Relaxed structures from a DFT study of perovskite BaTiO3 with 1 Mg for Ba in 8 formula units; stress-free

They can include metastable forms, forms that only their symmetry keeps from distorting, and reference structures, such as a clean host or a free molecule. Many lattices were held, and may come from another functional. Learned potentials proposed many of the starting structures, and made any amorphous part.

A crystal, started in the perovskite structure (Ba7MgTi8O24), loosely relaxed in PBEsol with the lattice free:
{"group": "Amm2", "cell": {"a": 7.792, "b": 11.307, "c": 11.492}, "sites": [["Ba", "2a", 0, 0, 0.0084], ["Ba", "2a", 0, 0, 0.5009], ["Ba", "2b", 0.5, 0, 0.0045], ["Ba", "4d", 0, 0.2466, 0.2518], ["Ba", "4e", 0.5, 0.2466, 0.2545], ["Mg", "2b", 0.5, 0, 0.5787], ["O", "2a", 0, 0, 0.2416], ["O", "2a", 0, 0, 0.7317], ["O", "2b", 0.5, 0, 0.2399], ["O", "2b", 0.5, 0, 0.7552], ["O", "4d", 0, 0.2406, 0.502], ["O", "4e", 0.5, 0.2421, 0.9844], ["O", "8f", 0.2393, 0.1229, 0.8669], ["O", "8f", 0.2463, 0.124, 0.3664], ["O", "8f", 0.2517, 0.1326, 0.117], ["O", "8f", 0.2829, 0.1186, 0.6118], ["Ti", "4c", 0.2461, 0, 0.7635], ["Ti", "4c", 0.2535, 0, 0.2641], ["Ti", "8f", 0.2556, 0.2449, 0.5088]]}

A crystal, started in the perovskite structure (Ba7MgTi8O24), relaxed in PBEsol with the lattice free:
{"group": "P4mm", "cell": {"a": 7.857, "c": 8.226}, "sites": [["Ba", "1a", 0, 0, 0.4811], ["Ba", "1b", 0.5, 0.5, 0.0018], ["Ba", "1b", 0.5, 0.5, 0.4875], ["Ba", "2c", 0, 0.5, 0.4919], ["Ba", "2c", 0, 0.5, 0.9985], ["Mg", "1a", 0, 0, 0.8744], ["O", "4d", 0.2489, 0.2489, 0.5205], ["O", "4d", 0.2497, 0.2497, 0.0123], ["O", "4e", 0, 0.2386, 0.7688], ["O", "4e", 0, 0.2534, 0.2613], ["O", "4f", 0.2464, 0.5, 0.7594], ["O", "4f", 0.25, 0.5, 0.2559], ["Ti", "4d", 0.2465, 0.2465, 0.2307], ["Ti", "4d", 0.2518, 0.2518, 0.7402]]}

A crystal, started in the perovskite structure (Ba7MgTi8O24), relaxed in r2SCAN+rVV10 with the lattice free:
{"group": "P4mm", "cell": {"a": 7.875, "c": 8.275}, "sites": [["Ba", "1a", 0, 0, 0.4818], ["Ba", "1b", 0.5, 0.5, 0.0019], ["Ba", "1b", 0.5, 0.5, 0.4878], ["Ba", "2c", 0, 0.5, 0.4925], ["Ba", "2c", 0, 0.5, 0.9987], ["Mg", "1a", 0, 0, 0.8727], ["O", "4d", 0.2489, 0.2489, 0.5222], ["O", "4d", 0.2489, 0.2489, 0.0128], ["O", "4e", 0, 0.2377, 0.7688], ["O", "4e", 0, 0.2531, 0.2609], ["O", "4f", 0.2464, 0.5, 0.7594], ["O", "4f", 0.2498, 0.5, 0.255], ["Ti", "4d", 0.2461, 0.2461, 0.2295], ["Ti", "4d", 0.2517, 0.2517, 0.7402]]}

A crystal, started in the perovskite structure (Ba7MgTi8O24), relaxed in LDA with the lattice free:
{"group": "P4mm", "cell": {"a": 7.811, "c": 8.045}, "sites": [["Ba", "1a", 0, 0, 0.4826], ["Ba", "1b", 0.5, 0.5, 0.0029], ["Ba", "1b", 0.5, 0.5, 0.4906], ["Ba", "2c", 0, 0.5, 0.0003], ["Ba", "2c", 0, 0.5, 0.4945], ["Mg", "1a", 0, 0, 0.8777], ["O", "4d", 0.2485, 0.2485, 0.5163], ["O", "4d", 0.2506, 0.2506, 0.0097], ["O", "4e", 0, 0.238, 0.7681], ["O", "4e", 0, 0.2535, 0.2601], ["O", "4f", 0.2462, 0.5, 0.7577], ["O", "4f", 0.2501, 0.5, 0.2561], ["Ti", "4d", 0.2467, 0.2467, 0.2343], ["Ti", "4d", 0.2515, 0.2515, 0.7424]]}
